Relaxed point defects in Zr3Co (Pnma)

Each is one defect in a periodic cell, named by the atoms that it adds and removes. Nearby atoms may have rearranged, and its site needn't be the most stable one. Unless it was free, the lattice is the bulk crystal's, which may come from another functional.

One interstitial N atom (Co4NZr12), relaxed in r2SCAN with the lattice free:
17
Lattice="-0.0102 -0.0558 5.7661 6.2396 0.0171 -0.0108 0.0246 9.0061 -0.0877" pbc="T T T"
N 0.03 8.938 -0.05
Co 3.82 6.597 0.382
Zr 0.218 2.082 0.83
Zr 1.992 5.019 1.007
Zr 2.01 8.37 0.951
Zr 5.152 4.988 1.85
Zr 5.147 8.339 1.777
Zr 3.341 2.155 2.009
Co 0.721 6.645 2.504
Co 5.543 2.185 3.238
Zr 2.923 6.675 3.733
Zr 1.113 3.842 3.892
Zr 1.117 0.491 3.966
Zr 4.273 3.812 4.735
Zr 4.255 0.461 4.791
Zr 6.047 6.748 4.912
Co 2.444 2.233 5.36
